Relaxed structures from a DFT study of an adlayer of CH2CHCH2 on Ni-terminated δ-Ni2Si(100) (axes b < a < c)

They can include metastable forms and reference structures, such as a clean host or a free molecule. Learned potentials proposed many of the starting structures, and made any amorphous part.

A slab (C24H40Ni48Si24), relaxed in rev-vdW-DF2 with the first 32 atoms held:
136
Lattice="10.2355 0 0 -0.551 10.2207 0 0 0 25" pbc="T T F"
Ni 0.311 1.679 6
Ni 7.85 4.234 6
Ni 5.154 6.789 6
Ni 2.457 9.344 6
Ni 4.737 0.949 6.646
Ni 2.041 3.504 6.646
Ni 9.58 6.059 6.646
Ni 6.883 8.614 6.646
Si 9.008 0.055 6.872
Si 6.311 2.61 6.872
Si 3.615 5.165 6.872
Si 0.918 7.72 6.872
Si 2.542 1.332 7.232
Si -0.155 3.887 7.232
Si 7.384 6.443 7.232
Si 4.687 8.998 7.232
Ni 8.507 2.226 7.459
Ni 5.81 4.782 7.459
Ni 3.114 7.337 7.459
Ni 0.417 9.892 7.459
Ni 6.777 0.401 8.104
Ni 4.081 2.956 8.104
Ni 1.384 5.511 8.104
Ni 8.923 8.067 8.104
Ni 0.762 2.154 8.508
Ni 8.3 4.709 8.508
Ni 5.604 7.264 8.508
Ni 2.907 9.819 8.508
Ni 9.268 0.329 9.154
Ni 6.571 2.884 9.154
Ni 3.874 5.439 9.154
Ni 1.178 7.994 9.154
Si 5.001 1.204 9.303
Si 2.285 3.771 9.265
Si 9.821 6.324 9.311
Si 7.128 8.872 9.282
Si 6.065 5.041 9.718
Si 0.676 10.163 9.739
Si 8.733 2.5 9.808
Si 3.353 7.595 9.783
Ni 2.807 1.599 9.864
Ni 0.078 4.142 9.931
Ni 7.623 6.699 9.947
Ni 4.927 9.242 9.961
Ni 7.191 0.842 10.514
Ni 1.749 5.945 10.526
Ni 9.395 8.528 10.537
Ni 4.548 3.404 10.602
Ni 0.369 1.713 11.037
Ni 5.232 6.744 11.086
Ni 2.451 9.431 11.094
Ni 7.758 4.304 11.159
Ni 4.785 0.921 11.538
Ni 2.044 3.542 11.489
Ni 6.879 8.627 11.52
Ni 9.572 6.031 11.557
Si 9.042 0.004 11.89
Si 3.608 5.122 11.921
Si 0.872 7.733 12
Si 2.578 1.389 12.127
Si 6.245 2.603 12.116
Ni 3.085 7.306 12.15
Ni 8.49 2.194 12.262
Si -0.164 3.89 12.287
Si 7.311 6.43 12.309
Si 4.682 8.922 12.364
Ni 0.414 9.944 12.582
Ni 5.68 4.682 12.702
Ni 6.882 0.509 12.933
Ni 8.971 8.088 12.887
Ni 1.544 5.623 13.043
Ni 4.028 2.841 13.14
H 8.978 1.887 14.079
H 0.812 2.825 14.188
C 0.36 3.829 14.167
H 5.786 0.151 14.338
C 8.206 1.11 14.332
C 7.076 6.566 14.257
C 5.112 9.242 14.261
H 1.415 1.054 14.375
H 6.104 8.817 14.434
H 8.767 0.181 14.482
H 3.559 0.693 14.45
H 1.249 4.458 14.477
H 4.67 5.665 14.528
H 6.053 6.885 14.465
H 1.738 7.683 14.529
C 1.194 0.002 14.606
C 4.787 4.575 14.581
H 9.708 6.203 14.555
H 3.306 6.855 14.605
H 3.739 4.204 14.662
H 7.255 5.606 14.748
C 2.22 6.708 14.664
C 9.422 7.241 14.7
C 8.084 7.579 14.662
H 1.567 9.634 14.657
C 3.885 1.681 14.781
H 8.503 4.152 14.839
H 4.937 1.585 15.083
H 7.766 8.517 15.132
C 9.518 3.962 15.204
H -0.111 7.882 15.215
H 3.21 9.183 15.415
C 7.493 1.554 15.529
H 7.11 2.571 15.483
C 4.27 8.932 15.454
H 2.039 2.489 15.706
C 5.509 4.155 15.788
C 3.056 2.15 15.914
C -0.072 10.197 15.877
H 9.96 0.75 16.038
H 5.442 3.096 16.014
C 1.823 6.133 15.961
H 0.753 6.138 16.183
C 9.707 3.812 16.519
C 4.754 8.418 16.592
C 7.338 0.853 16.665
C 6.13 4.907 16.717
H 6.207 5.992 16.663
H 5.811 8.168 16.708
H 3.709 5.596 16.828
H 7.196 10.068 16.787
H 0.459 3.611 16.941
C 2.627 5.645 16.922
H 1.007 8.646 16.898
C 0.218 9.403 16.931
C 3.439 2.146 17.2
H 8.87 3.881 17.215
H 4.1 8.221 17.442
H 6.809 1.271 17.524
H 4.427 1.794 17.508
H 6.55 4.433 17.608
H 2.2 5.281 17.86
H -0.311 9.518 17.879
H 2.759 2.465 17.993

A slab (C24H40Ni48Si24), relaxed in rev-vdW-DF2 with the first 32 atoms held:
136
Lattice="10.2355 0 0 -0.551 10.2207 0 0 0 25" pbc="T T F"
Ni 0.311 1.679 6
Ni 7.85 4.234 6
Ni 5.154 6.789 6
Ni 2.457 9.344 6
Ni 4.737 0.949 6.646
Ni 2.041 3.504 6.646
Ni 9.58 6.059 6.646
Ni 6.883 8.614 6.646
Si 9.008 0.055 6.872
Si 6.311 2.61 6.872
Si 3.615 5.165 6.872
Si 0.918 7.72 6.872
Si 2.542 1.332 7.232
Si -0.155 3.887 7.232
Si 7.384 6.443 7.232
Si 4.687 8.998 7.232
Ni 8.507 2.226 7.459
Ni 5.81 4.782 7.459
Ni 3.114 7.337 7.459
Ni 0.417 9.892 7.459
Ni 6.777 0.401 8.104
Ni 4.081 2.956 8.104
Ni 1.384 5.511 8.104
Ni 8.923 8.067 8.104
Ni 0.762 2.154 8.508
Ni 8.3 4.709 8.508
Ni 5.604 7.264 8.508
Ni 2.907 9.819 8.508
Ni 9.268 0.329 9.154
Ni 6.571 2.884 9.154
Ni 3.874 5.439 9.154
Ni 1.178 7.994 9.154
Si 4.985 1.218 9.325
Si 2.301 3.751 9.315
Si 9.816 6.333 9.27
Si 7.143 8.882 9.353
Si 3.371 7.595 9.745
Si 8.743 2.48 9.775
Ni 0.099 4.157 9.85
Si 6.056 5.046 9.763
Si 0.657 10.143 9.777
Ni 4.946 9.27 9.896
Ni 2.776 1.561 9.98
Ni 7.623 6.707 9.953
Ni 4.502 3.378 10.531
Ni 7.232 0.852 10.632
Ni 1.805 5.995 10.572
Ni 9.328 8.522 10.578
Ni 0.337 1.743 11.021
Ni 5.17 6.873 11.047
Ni 2.55 9.348 10.996
Ni 7.884 4.264 11.057
Ni 9.559 6.095 11.496
Ni 4.77 0.942 11.586
Ni 2.028 3.506 11.565
Ni 6.878 8.602 11.632
Si 3.567 5.194 11.853
Si 6.311 2.585 11.999
Si 0.892 7.671 11.967
Si 8.42 10.214 12.022
Si -0.188 3.894 12.105
Ni 5.764 4.786 12.23
Si 4.685 8.997 12.19
Ni 0.427 9.873 12.184
Si 7.379 6.441 12.332
Si 2.635 1.427 12.363
Ni 8.518 2.204 12.42
Ni 3.082 7.338 12.512
Ni 4.146 3.055 12.941
Ni 1.229 5.404 13.027
Ni 9.028 8.126 13.131
Ni 6.869 0.546 13.287
H 1.148 9.687 13.814
C 2.201 0.463 13.993
H 9.116 2.063 13.977
C 5.076 4.788 14.223
H 8.363 5.317 14.239
C 7.924 6.326 14.201
H 3.19 0.09 14.307
H 4.806 5.84 14.315
H 8.873 6.944 14.412
C 8.179 1.568 14.486
H 6.112 4.572 14.487
C 2.614 7.092 14.476
H 1.571 7.443 14.497
H 9.753 4.059 14.554
H 2.594 6 14.633
H 9.58 9.976 14.629
H 4.423 10.172 14.582
C 0.518 4.504 14.693
H 0.639 1.807 14.753
H 1.216 3.671 14.842
C 4.137 3.852 14.79
H 5.543 2.238 14.855
C 4.493 2.513 14.908
H 5.654 8.908 14.874
C 9.613 8.926 14.928
H 8.646 0.698 14.96
C 5.43 9.975 14.974
C 1.485 1.196 15.075
H 3.152 4.186 15.119
H 0.422 8.647 15.118
H 7.386 3.502 15.202
H 6.19 7.259 15.23
H 3.823 1.82 15.401
C 7.018 6.559 15.359
C 7.842 2.562 15.526
C 3.281 7.699 15.637
H 3.193 8.784 15.743
C 0.477 5.376 15.886
H -0.197 6.238 15.872
C 8.837 8.774 16.15
H 7.79 9.079 16.115
C 6.045 0.196 16.369
C 1.775 1.154 16.382
C 7.166 5.956 16.544
H 5.689 1.205 16.586
H 3.96 5.933 16.625
C 3.86 7.019 16.644
H 7.994 5.273 16.741
H 2.593 0.545 16.779
C 8.146 2.414 16.826
C 1.163 5.144 17.017
H 1.187 1.724 17.104
H 1.839 4.291 17.115
H 8.628 1.506 17.194
C 9.358 8.4 17.332
H 6.469 6.146 17.363
H 0.173 8.111 17.425
H 6.226 8.659 17.353
C 5.872 9.687 17.437
H 4.235 7.541 17.524
H 7.914 3.189 17.558
H 1.061 5.797 17.886
H 8.751 8.382 18.24
H 5.825 10.111 18.442

A slab (C27H45Ni48Si24), relaxed in rev-vdW-DF2 with the first 32 atoms held:
144
Lattice="10.2355 0 0 -0.551 10.2207 0 0 0 25" pbc="T T F"
Ni 0.311 1.679 6
Ni 7.85 4.234 6
Ni 5.154 6.789 6
Ni 2.457 9.344 6
Ni 4.737 0.949 6.646
Ni 2.041 3.504 6.646
Ni 9.58 6.059 6.646
Ni 6.883 8.614 6.646
Si 9.008 0.055 6.872
Si 6.311 2.61 6.872
Si 3.615 5.165 6.872
Si 0.918 7.72 6.872
Si 2.542 1.332 7.232
Si -0.155 3.887 7.232
Si 7.384 6.443 7.232
Si 4.687 8.998 7.232
Ni 8.507 2.226 7.459
Ni 5.81 4.782 7.459
Ni 3.114 7.337 7.459
Ni 0.417 9.892 7.459
Ni 6.777 0.401 8.104
Ni 4.081 2.956 8.104
Ni 1.384 5.511 8.104
Ni 8.923 8.067 8.104
Ni 0.762 2.154 8.508
Ni 8.3 4.709 8.508
Ni 5.604 7.264 8.508
Ni 2.907 9.819 8.508
Ni 9.268 0.329 9.154
Ni 6.571 2.884 9.154
Ni 3.874 5.439 9.154
Ni 1.178 7.994 9.154
Si 4.973 1.227 9.331
Si 9.834 6.291 9.304
Si 7.145 8.884 9.29
Si 2.276 3.736 9.573
Si 6.032 5.047 9.745
Si 3.39 7.615 9.699
Si 8.77 2.543 9.774
Si 0.677 10.144 9.753
Ni 7.625 6.705 9.923
Ni 4.966 9.29 9.892
Ni 2.772 1.515 10.052
Ni 0.112 4.16 10.167
Ni 4.442 3.351 10.549
Ni 1.862 6.031 10.528
Ni 9.347 8.539 10.499
Ni 7.254 0.89 10.603
Ni 0.282 1.704 10.994
Ni 7.865 4.361 10.971
Ni 5.171 6.931 10.98
Ni 2.613 9.296 11.07
Ni 9.545 6.142 11.529
Ni 6.966 8.586 11.526
Ni 4.813 0.919 11.596
Si 9.043 0.036 12.032
Si 6.282 2.614 11.986
Ni 2.037 3.024 11.964
Ni 5.731 4.846 12.04
Si 3.454 4.986 11.977
Si 0.988 7.662 11.952
Ni 0.551 9.929 12.094
Si 4.736 8.95 12.192
Ni 8.548 2.292 12.296
Si 7.441 6.49 12.364
Ni 3.197 7.227 12.608
Ni 1.261 5.224 12.662
Si 2.902 1.003 12.869
Ni 9.117 8.187 12.942
Ni 6.869 0.197 13.008
Ni 4.247 2.996 13.106
Si 0.229 3.244 13.525
H 8.064 4.363 13.806
C 7.376 2.344 13.971
C 8.431 3.363 14.032
H 5.884 5.345 14.077
C 6.546 6.235 14.114
H 5.853 7.087 14.078
C 5.979 2.79 14.227
H 3.044 9.411 14.177
H 0.596 0.989 14.293
H 9.617 5.503 14.385
H 1.144 5.754 14.372
H 0.534 8.959 14.384
H 7.614 1.415 14.513
C 3.401 0.189 14.612
C 0.339 5.001 14.591
H 2.563 4.011 14.722
C 3.096 7.103 14.671
H 2.15 7.665 14.706
C -0.248 8.247 14.713
H 5.488 8.788 14.718
H 4.39 0.602 14.842
H 5.447 2.016 14.776
H 5.983 3.719 14.794
H 2.909 6.037 14.774
H 7.228 8.956 14.85
C 6.293 9.524 14.806
C 0.601 1.925 14.889
C 3.609 3.784 14.923
H 4.211 4.699 14.904
H 0.234 7.282 14.886
H 8.864 3.335 15.042
H 1.632 2.092 15.212
C 7.33 6.307 15.365
H 7.765 7.286 15.554
C 3.961 7.575 15.749
H 1.01 10.016 15.788
C 2.619 0.011 15.867
H 8.925 1.386 15.856
H 4.025 8.651 15.891
H 8.878 9.693 15.941
C 9.408 8.742 15.969
C 6.626 0.071 16.067
H 5.98 0.954 16.053
C 9.942 1.732 16.067
C 0.409 4.734 16.054
C 3.737 3.049 16.174
H 7.171 4.363 16.264
C 7.529 5.391 16.32
H 2.953 2.324 16.386
H 9.774 4.213 16.45
H 2.238 5.661 16.688
H 4.508 5.735 16.706
C 4.555 6.822 16.695
C 1.34 5.102 16.942
C 3.115 0.002 17.111
C 4.681 3.164 17.13
H 5.501 3.879 17.078
H 8.084 5.665 17.22
C 9.587 8.159 17.168
H 4.167 0.187 17.334
H -0.093 7.225 17.271
C 6.538 9.945 17.278
C 0.03 1.852 17.36
H 7.158 9.062 17.435
H 5.095 7.297 17.516
H 1.02 2.176 17.685
H 4.622 2.557 18.037
H 1.209 4.848 17.997
H 1.905 10.004 17.955
H 9.532 1.623 18.137
H 9.211 8.625 18.082
H 6.826 0.316 18.159

A slab (C27H45Ni48Si24), relaxed in rev-vdW-DF2 with the first 32 atoms held:
144
Lattice="10.2355 0 0 -0.551 10.2207 0 0 0 25" pbc="T T F"
Ni 0.311 1.679 6
Ni 7.85 4.234 6
Ni 5.154 6.789 6
Ni 2.457 9.344 6
Ni 4.737 0.949 6.646
Ni 2.041 3.504 6.646
Ni 9.58 6.059 6.646
Ni 6.883 8.614 6.646
Si 9.008 0.055 6.872
Si 6.311 2.61 6.872
Si 3.615 5.165 6.872
Si 0.918 7.72 6.872
Si 2.542 1.332 7.232
Si -0.155 3.887 7.232
Si 7.384 6.443 7.232
Si 4.687 8.998 7.232
Ni 8.507 2.226 7.459
Ni 5.81 4.782 7.459
Ni 3.114 7.337 7.459
Ni 0.417 9.892 7.459
Ni 6.777 0.401 8.104
Ni 4.081 2.956 8.104
Ni 1.384 5.511 8.104
Ni 8.923 8.067 8.104
Ni 0.762 2.154 8.508
Ni 8.3 4.709 8.508
Ni 5.604 7.264 8.508
Ni 2.907 9.819 8.508
Ni 9.268 0.329 9.154
Ni 6.571 2.884 9.154
Ni 3.874 5.439 9.154
Ni 1.178 7.994 9.154
Si 4.972 1.227 9.303
Si 9.827 6.298 9.313
Si 7.148 8.88 9.302
Si 2.278 3.739 9.534
Si 6.034 5.04 9.748
Si 3.387 7.612 9.703
Si 0.667 10.146 9.748
Si 8.771 2.534 9.78
Ni 7.612 6.696 9.947
Ni 4.969 9.289 9.884
Ni 2.771 1.518 10.065
Ni 0.11 4.161 10.14
Ni 1.851 6.026 10.516
Ni 9.33 8.524 10.503
Ni 7.27 0.885 10.614
Ni 4.446 3.367 10.556
Ni 0.288 1.72 11.023
Ni 7.877 4.346 10.971
Ni 5.172 6.923 10.975
Ni 2.608 9.306 11.051
Ni 4.829 0.935 11.549
Ni 9.524 6.127 11.537
Ni 6.951 8.591 11.541
Ni 2.047 3.116 11.901
Si 6.277 2.606 11.999
Si 3.483 5.017 11.975
Si 0.956 7.67 11.953
Si 9.032 0.036 12.067
Ni 5.761 4.848 12.051
Ni 0.511 9.897 12.071
Si 4.733 8.952 12.184
Ni 8.538 2.296 12.322
Si 7.44 6.531 12.433
Ni 3.175 7.237 12.549
Si 2.832 1.049 12.669
Ni 1.279 5.285 12.671
Ni 6.832 0.201 13.024
Ni 9.092 8.187 12.962
Ni 4.25 3.012 13.131
Si 0.23 3.26 13.461
H 8.009 4.351 13.821
C 7.346 2.325 14.018
C 8.382 3.352 14.039
H 5.853 5.201 13.97
H 5.659 6.931 14.019
C 6.428 6.15 14.11
H 3.443 9.774 14.062
H 9.515 5.419 14.244
H 0.593 1.017 14.251
C 5.933 2.718 14.297
H 0.978 5.85 14.305
C 3.329 0.355 14.44
C 0.258 5.008 14.519
H 2.141 7.769 14.542
H 7.62 1.418 14.571
C 3.034 7.123 14.575
H 2.528 4.048 14.716
H 5.949 8.603 14.729
C 0.637 1.961 14.829
H 2.755 6.09 14.773
H 0.35 7.712 14.757
H 3.976 1.089 14.924
H 5.477 1.91 14.871
H 5.914 3.636 14.88
C 3.569 3.815 14.946
C 9.499 7.852 14.879
C 6.4 9.585 14.879
H 8.886 3.325 15.011
H 4.167 4.733 14.965
H 0.993 9.466 14.999
H 7.482 9.465 14.992
H 1.68 2.124 15.103
H 9.084 6.87 15.111
C 1.842 9.996 15.422
C 6.995 6.211 15.482
C 3.918 7.626 15.616
H 4.119 8.691 15.592
H 7.114 7.235 15.845
H 9.005 1.452 15.861
H 9.457 9.811 15.903
C 6.343 0.044 16.029
H 5.256 0.14 16.036
C 10.025 1.802 16.04
C 0.29 4.856 16.002
C 9.271 8.744 16.032
H 7.231 4.169 16.13
C 3.656 3.073 16.201
C 7.303 5.232 16.346
H 2.885 2.321 16.378
H 9.746 4.214 16.409
H 1.865 6.175 16.624
C 4.383 6.947 16.682
H 4.187 5.886 16.836
C 2.009 10.006 16.75
C 1.078 5.473 16.89
C 6.974 0.526 17.117
H 3.405 0.292 17.225
C 4.546 3.236 17.2
H 5.344 3.979 17.164
H 8.047 0.425 17.261
C 0.15 1.972 17.319
C 8.962 8.329 17.272
H 7.645 5.486 17.352
H 1.311 9.484 17.406
H 8.824 7.273 17.509
H 4.961 7.462 17.452
H 1.142 2.327 17.604
H 6.406 0.989 17.926
H 0.932 5.289 17.957
H 9.678 1.786 18.129
H 4.469 2.641 18.113
H 8.883 9.036 18.1
